Relaxed structures from a DFT study of an O vacancy near the interface of SiO2 on the polar faces of GaN

They can include metastable forms and reference structures, such as a clean host or a free molecule. Learned potentials proposed many of the starting structures, and made any amorphous part.

A periodic cell (Ga158H12N150O145Si66, charge +2), relaxed in HSE06:
531
Lattice="11.0371 11.4701 0 -11.9201 11.4701 0 0.483 -0.349 25.1699" pbc="T T T"
N -9.178 8.863 0.445
N -3.021 7.22 0.516
N 2.295 8.86 0.46
N -3.468 18.69 0.518
N -6.887 11.13 0.614
N 4.59 11.127 0.614
N -2.1 4.197 0.713
N 3.22 5.746 0.733
N 0.116 6.491 0.739
N -6.069 8.028 0.696
N 5.405 8.027 0.702
N -2.541 15.668 0.71
N 2.781 17.218 0.721
N -0.325 17.964 0.728
N -0.773 9.577 0.843
N -5.677 16.364 0.758
N 5.803 16.365 0.753
N -1.214 21.048 0.834
N -1.17 1.201 0.918
N 1.007 3.482 0.867
N -3.761 10.368 0.857
N 7.716 10.366 0.856
N -10.033 11.943 0.86
N 1.443 11.94 0.864
N -1.61 12.674 0.917
N -4.726 13.41 0.909
N 6.752 13.409 0.908
N 0.566 14.952 0.859
N -7.814 14.204 0.979
N 3.666 14.204 0.974
Ga -7.408 9.365 1.22
Ga 4.069 9.363 1.227
Ga -3.468 5.448 1.267
Ga 1.877 7.071 1.28
Ga -1.228 7.748 1.264
Ga -4.283 8.563 1.329
Ga 7.195 8.56 1.331
Ga -10.453 10.102 1.321
Ga 1.022 10.101 1.334
Ga -3.91 16.916 1.268
Ga 1.438 18.547 1.266
Ga -1.669 19.22 1.256
Ga -2.505 2.445 1.443
Ga 2.761 4.007 1.448
Ga -0.36 4.75 1.376
Ga 4.995 6.215 1.379
Ga -5.166 11.598 1.391
Ga 6.313 11.597 1.39
Ga -8.204 12.365 1.358
Ga 3.274 12.367 1.357
Ga -2.947 13.917 1.441
Ga 2.32 15.481 1.437
Ga -0.8 16.223 1.367
Ga 4.554 17.689 1.372
Ga 0.56 1.714 1.506
Ga -2.029 10.905 1.499
Ga 9.451 10.902 1.498
Ga 0.118 13.189 1.505
Ga -6.044 14.668 1.532
Ga 5.435 14.67 1.529
N -7.389 9.331 3.223
N 4.087 9.329 3.231
N 1.455 18.531 3.249
N -1.673 19.259 3.247
N -0.334 4.736 3.336
N -3.421 5.509 3.261
N -6.492 6.27 3.314
N 4.983 6.267 3.325
N 1.895 7.057 3.267
N -1.229 7.787 3.257
N -4.289 8.549 3.283
N 7.187 8.547 3.285
N -10.46 10.082 3.284
N 1.02 10.081 3.297
N -8.244 12.371 3.34
N 3.235 12.373 3.338
N -0.777 16.207 3.326
N -3.864 16.978 3.261
N 0.58 1.689 3.428
N -2.528 2.45 3.397
N 2.765 3.99 3.384
N -2.063 10.859 3.424
N 9.415 10.857 3.423
N -5.17 11.603 3.353
N 6.309 11.602 3.352
N 0.138 13.161 3.427
N -2.971 13.919 3.395
N -6.053 14.672 3.447
N 5.427 14.675 3.442
N 2.323 15.462 3.372
Ga 0.117 6.534 3.91
Ga -2.976 7.273 3.936
Ga -6.066 8.064 3.918
Ga 5.414 8.06 3.92
Ga -9.131 8.829 3.926
Ga 2.346 8.825 3.935
Ga -0.743 9.553 3.947
Ga 2.774 17.258 3.939
Ga -0.322 18.007 3.896
Ga -3.415 18.741 3.935
Ga -1.18 21.022 3.944
Ga -1.193 1.18 4.024
Ga 0.997 3.483 3.999
Ga -2.108 4.252 3.964
Ga -5.165 5.012 3.976
Ga 3.214 5.781 3.954
Ga -3.845 10.327 3.971
Ga 7.635 10.325 3.969
Ga -6.936 11.09 3.959
Ga 4.543 11.092 3.955
Ga -10.011 11.856 3.963
Ga 1.468 11.863 3.962
Ga -1.635 12.653 4.024
Ga -4.73 13.381 4.011
Ga 6.748 13.382 4.008
Ga -7.836 14.158 4.002
Ga 3.642 14.165 3.994
Ga 0.556 14.959 3.993
Ga -2.548 15.721 3.961
Ga -5.604 16.476 3.979
N 0.997 3.468 5.936
N -2.108 4.252 5.92
N -5.171 5.012 5.927
N 3.228 5.771 5.912
N 0.128 6.53 5.897
N -2.973 7.285 5.905
N -6.05 8.061 5.893
N 5.429 8.056 5.899
N -9.126 8.837 5.89
N 2.351 8.832 5.91
N -0.735 9.565 5.905
N -3.84 10.331 5.93
N 7.637 10.328 5.929
N -6.931 11.096 5.927
N 4.549 11.098 5.924
N -10.024 11.858 5.92
N 1.455 11.865 5.922
N 6.735 13.392 5.947
N 3.642 14.174 5.947
N 0.558 14.945 5.929
N -2.55 15.719 5.916
N -5.613 16.477 5.931
N 2.791 17.248 5.887
N -0.313 18.004 5.871
N -3.415 18.752 5.903
N -1.173 21.035 5.9
N -1.633 12.641 5.975
N 9.845 12.64 5.976
N -4.742 13.392 5.951
N -7.839 14.168 5.957
Ga 2.754 3.991 6.543
Ga -0.333 4.733 6.523
Ga 1.906 7.042 6.508
Ga -1.214 7.802 6.53
Ga 1.009 10.094 6.549
Ga -2.067 10.831 6.546
Ga 9.416 10.824 6.54
Ga -8.267 12.365 6.548
Ga 3.216 12.376 6.536
Ga -2.978 13.927 6.54
Ga 8.499 13.928 6.532
Ga 5.422 14.697 6.544
Ga 2.317 15.48 6.531
Ga -0.775 16.218 6.513
Ga 1.466 18.519 6.493
Ga -1.648 19.269 6.525
Ga 0.596 1.673 6.56
Ga -3.424 5.518 6.586
Ga -6.492 6.284 6.558
Ga 4.994 6.277 6.558
Ga -4.292 8.556 6.564
Ga 7.193 8.553 6.564
Ga -7.365 9.317 6.566
Ga 4.122 9.32 6.554
Ga -5.163 11.605 6.564
Ga 6.319 11.606 6.558
Ga 0.149 13.157 6.555
Ga -6.057 14.689 6.552
Ga -3.862 16.983 6.585
Ga 0.576 21.556 6.565
N 1.489 18.523 8.424
N 0.611 1.669 8.525
N 2.724 4.002 8.494
N -0.337 4.715 8.48
N -6.48 6.282 8.525
N 5.004 6.272 8.535
N 1.93 7.047 8.476
N -1.215 7.806 8.497
N -4.277 8.562 8.534
N 7.199 8.558 8.539
N -7.348 9.317 8.545
N 4.139 9.323 8.544
N 1.013 10.106 8.535
N -2.039 10.817 8.505
N 9.434 10.814 8.496
N -5.15 11.61 8.523
N 6.33 11.61 8.522
N -8.275 12.371 8.503
N 3.214 12.38 8.494
N 0.165 13.157 8.527
N -2.991 13.919 8.476
N 8.484 13.926 8.467
N -6.07 14.697 8.506
N 5.414 14.705 8.498
N 2.297 15.496 8.473
N -0.784 16.204 8.459
N -1.658 19.275 8.482
N 0.577 21.563 8.546
N -3.438 5.515 8.557
N -3.88 16.975 8.556
Ga 0.129 6.515 8.967
Ga -1.651 12.643 9.028
Ga 9.83 12.643 9.005
Ga 3.618 14.213 9.037
Ga -0.28 18.005 8.988
Ga -2.11 4.219 9.123
Ga 3.251 5.741 9.122
Ga 2.347 8.843 9.073
Ga -6.927 11.133 9.113
Ga 4.557 11.143 9.107
Ga -4.75 13.413 9.133
Ga 6.728 13.418 9.117
Ga -7.86 14.186 9.055
Ga 0.551 14.974 9.125
Ga -2.54 15.687 9.126
Ga 1.896 20.27 9.133
Ga 0.979 3.456 9.172
Ga -2.973 7.292 9.193
Ga -6.014 8.033 9.198
Ga 5.467 8.028 9.196
Ga -0.73 9.554 9.203
Ga -3.805 10.344 9.169
Ga 7.678 10.343 9.159
Ga -10.006 11.86 9.216
Ga 1.477 11.88 9.172
Ga -5.639 16.447 9.233
Ga 5.827 16.466 9.222
Ga 2.783 17.259 9.156
Ga -3.4 18.75 9.182
Ga -1.169 21.015 9.193
N 0.201 6.516 10.879
N -1.649 12.647 10.929
N 9.796 12.658 10.889
N -7.93 14.232 10.942
N 3.558 14.24 10.928
N -0.218 18.008 10.855
N -2.119 4.205 11.068
N 3.244 5.757 11.111
N -9.099 8.807 11.085
N 2.368 8.839 11.079
N -3.732 10.369 11.112
N 7.736 10.371 11.121
N -6.941 11.156 11.089
N 4.528 11.155 11.096
N -4.784 13.421 11.085
N 6.684 13.418 11.077
N 0.491 14.966 11.144
N -2.551 15.66 11.071
N 2.8 17.254 11.081
N 0.902 3.433 11.202
N -2.964 7.276 11.178
N -5.988 8.058 11.224
N 5.474 8.053 11.229
N -0.665 9.479 11.243
N 1.496 11.902 11.246
N 5.782 16.435 11.242
N -3.406 18.732 11.162
N -1.131 20.959 11.23
Ga 1.926 7.035 11.322
N -9.986 11.873 11.286
N -5.7 16.423 11.252
Ga -7.344 9.35 11.461
Ga 4.139 9.356 11.485
Ga 0.063 13.142 11.503
Ga -0.382 4.816 11.623
Ga -0.814 16.336 11.585
Ga 0.447 1.569 11.666
Ga -1.149 7.62 11.672
Ga -1.95 10.89 11.72
Ga 9.544 10.905 11.659
Ga -5.119 11.624 11.707
Ga 6.35 11.628 11.696
Ga -8.164 12.511 11.729
Ga 3.306 12.531 11.694
Ga -2.986 13.871 11.689
Ga 8.481 13.88 11.655
Ga -6.193 14.579 11.72
Ga 5.289 14.603 11.677
Ga -1.569 19.075 11.657
Ga 2.716 3.964 11.789
Ga -3.458 5.456 11.758
Ga 7.282 8.605 11.848
Ga 2.298 15.501 11.761
Ga -3.887 16.909 11.761
Ga 1.458 18.478 11.768
Ga -4.214 8.633 11.894
Ga 1.074 10.101 11.924
Ga 0.651 21.495 11.915
Ga 4.952 6.268 11.968
Ga 4.476 17.752 11.951
O -1.298 17.512 13.047
O -0.795 6.025 13.078
O 10.486 11.766 13.18
O -7.055 13.51 13.194
O 4.428 13.495 13.194
H 2.724 3.971 13.317
O -1.134 11.516 13.287
H 2.294 15.388 13.29
H 1.241 18.371 13.279
O -5.349 11.233 13.424
O 6.132 11.221 13.435
O -3.013 13.367 13.423
O 8.466 13.429 13.415
O -3.267 5.315 13.542
O -3.737 16.765 13.55
O 1.799 9.976 13.603
O -4.067 8.94 13.687
O 7.411 8.899 13.658
O 0.974 21.175 13.66
O 4.78 6.368 13.785
O 4.335 17.818 13.779
Si -1.857 5.564 14.246
Si 9.37 12.385 14.235
Si -2.314 17.026 14.234
Si 7.094 10.316 14.336
Si -2.177 12.296 14.291
Si -4.487 10.325 14.431
H 0.643 7.911 14.473
O 8.452 11.124 14.741
Si 1.72 8.875 14.79
Si -6.983 13.87 14.802
Si 4.472 13.906 14.768
O 3.135 8.065 14.851
Si -9.151 9.45 14.948
O -3.149 11.146 14.902
O 5.632 15.028 14.906
O -5.879 15.076 14.871
O -1.779 15.681 14.926
O 2.703 19.522 14.916
O -1.355 4.219 14.96
O -8.033 10.633 14.983
Si 3.909 6.646 15.114
Si 3.471 18.116 15.112
O 2.77 5.478 15.279
O -1.847 6.796 15.292
O -8.43 14.384 15.31
O 3.05 14.358 15.34
O 2.359 16.923 15.307
O -2.308 18.257 15.284
O -1.349 13.102 15.43
O -0.919 1.658 15.455
O 0.963 3.478 15.672
O -5.498 10.159 15.698
O 6.12 10.165 15.7
O -6.541 12.63 15.721
O 4.879 12.582 15.681
O 0.52 14.927 15.672
Si -0.6 3.178 15.931
Si 2.47 4.01 15.914
Si -1.053 14.622 15.905
Si 2.014 15.475 15.929
O -4.088 5.773 16.034
Si -6.823 11.048 15.983
O -4.578 17.29 16.023
O 1.487 9.562 16.237
Si 6.338 15.736 16.195
Si -5.166 15.761 16.158
Si 5.108 11.18 16.313
O 1.023 20.959 16.298
Si -2.96 6.901 16.449
Si -3.419 18.377 16.437
O -6.699 6.733 16.52
O 4.742 6.769 16.532
O 8.163 8.49 16.649
O -3.309 8.472 16.66
O -4.043 14.747 16.699
O 7.435 14.688 16.742
O -1.012 9.849 16.857
O -1.465 21.332 16.885
O -6.33 15.897 17.28
O 5.169 15.873 17.304
O -1.598 14.774 17.439
O -1.14 3.321 17.467
O 2.607 4.129 17.491
Si -2.495 9.617 17.489
Si 0.466 9.578 17.493
Si 8.983 9.611 17.504
O -7.299 10.799 17.503
O 2.16 15.557 17.509
Si 0.014 21.035 17.523
O 4.267 10.769 17.562
O -3.418 10.923 17.692
O 8.034 10.927 17.693
Si 4.814 17.371 17.849
Si 5.247 5.909 17.851
O -2.37 6.424 17.873
O -2.831 17.915 17.865
Si -3.121 14.639 18.035
Si -2.654 3.17 18.069
O 0.53 8.154 18.282
O 0.033 19.626 18.338
O -10.59 10.781 18.517
O 0.923 10.778 18.496
O -4.886 6.386 18.675
O 6.582 6.398 18.676
O 8.159 13.25 18.849
O -3.378 13.255 18.805
Si 2.725 4.848 18.914
O 4.044 5.798 18.914
Si 2.284 16.316 18.912
O 3.605 17.258 18.904
O -2.127 9.163 19.004
O 9.31 9.166 19.023
Si -7.072 11.269 19.034
Si -3.941 11.756 18.994
Si 7.584 11.762 19.032
O -3.129 4.327 19.101
Si -3.355 5.938 19.068
O 5.976 11.748 19.122
O -3.574 15.801 19.079
Si -3.804 17.407 19.061
O 1.439 5.787 19.193
Si 4.436 11.273 19.156
O -5.527 11.705 19.157
O 0.997 17.249 19.188
O -7.945 12.609 19.297
O 3.543 12.593 19.331
Si 0.97 7.282 19.584
Si 0.526 18.74 19.606
O 2.868 3.626 19.935
O 2.447 15.104 19.949
O -7.484 10.023 20.011
Si 0.743 11.305 20.032
O 4.047 9.994 20.056
Si -10.745 11.303 20.051
O 2.25 8.024 20.237
O 1.81 19.475 20.247
O 1.629 1.367 20.291
Si -2.066 10.078 20.346
O -3.335 11.066 20.335
O 1.181 12.847 20.261
Si -8.817 13.547 20.296
Si 2.648 13.558 20.315
Si 9.418 10.065 20.373
O 8.126 11.04 20.368
O -0.786 11.057 20.442
O -2.893 6.595 20.456
O 10.667 11.076 20.452
O -3.338 18.061 20.452
O -0.27 7.13 20.631
O -0.705 18.554 20.661
Si -8.634 9.342 20.94
Si 2.845 9.333 20.965
O -9.84 10.414 21.038
O 1.687 10.452 21.021
Si -1.728 7.35 21.294
Si -2.167 18.793 21.301
O -2.019 8.934 21.467
O -2.438 20.383 21.478
O -7.987 13.663 21.673
O 3.475 13.651 21.691
O -6.577 11.525 22.346
O 4.916 11.53 22.332
O -8.249 8.917 22.463
O 3.222 8.908 22.48
O -1.835 6.755 22.818
Si -7.102 12.959 22.81
Si 4.377 12.954 22.82
O -2.289 18.209 22.827
O -5.755 8.97 23.421
O 5.711 8.966 23.42
O 4.929 4.507 23.51
O 1.118 7.645 23.54
O 4.488 15.972 23.498
O 0.68 19.123 23.532
O -1.694 2.239 23.63
O -3.115 4.418 23.648
O -0.424 4.605 23.555
O 2.332 5.045 23.58
O -5.895 13.729 23.575
O -2.13 13.713 23.626
O 5.581 13.728 23.579
O -0.861 16.076 23.554
O 1.894 16.522 23.567
O -4.506 6.575 23.665
O 6.962 6.573 23.669
O 0.683 12.651 23.749
O -3.558 15.891 23.654
O 1.118 1.186 23.752
O 4.261 6.929 23.831
O -3.161 8.644 23.841
O 8.31 8.641 23.838
Si 2.286 8.691 23.811
Ga -5.877 10.712 23.782
O -1.57 10.659 23.846
Ga 5.599 10.708 23.784
O 9.902 10.658 23.84
O -4.133 11.23 23.825
O 7.341 11.224 23.821
O 3.833 18.398 23.818
Si 1.851 20.172 23.789
Ga 0.768 5.894 23.947
Si -2.953 7.06 23.946
O -9.818 10.206 23.882
O 1.653 10.196 23.887
Ga 0.329 17.372 23.936
O -8.226 12.517 23.961
O 3.262 12.486 23.965
Ga -5.319 15.484 23.971
Ga 6.161 15.491 23.97
Si -3.405 18.525 23.951
Ga -0.626 0.897 24.113
Si -1.687 3.776 24.058
Si 3.778 5.394 24.106
Si -5.742 7.571 24.096
Si 5.727 7.569 24.103
Ga -1.066 12.37 24.111
Si -2.127 15.249 24.056
Si 3.341 16.868 24.094
Si -3.036 10.176 24.259
Si 8.44 10.171 24.259
Si 1.87 11.742 24.277
Si -9.606 11.754 24.271
H 1.501 3.079 25.016
H -0.344 9.349 24.998
H 1.058 14.547 25.007
H -0.786 20.821 24.989
H -4.272 13.026 25.054
H 7.21 13.026 25.054
H -7.251 13.873 25.134
H 4.235 13.874 25.131
